Relaxed structures: LiPbTiH6

The Li and Ti atoms of LiPbTiH6 were arranged in different patterns on the sites that they share. All patterns used one cell of 18 atoms with 4 of these sites, and the atoms and the lattice relaxed.

LiPbTiH6 (I-4m2), spin-polarized, relaxed in PBE:
{"group": "I-4m2", "cell": {"a": 5.288, "c": 7.477}, "sites": [["H", "4f", 0, 0.5, 0.5044], ["H", "8h", 0.2455, 0.2545, 0.75], ["Li", "2c", 0, 0.5, 0.25], ["Pb", "2b", 0, 0, 0.5], ["Ti", "2d", 0, 0.5, 0.75]]}
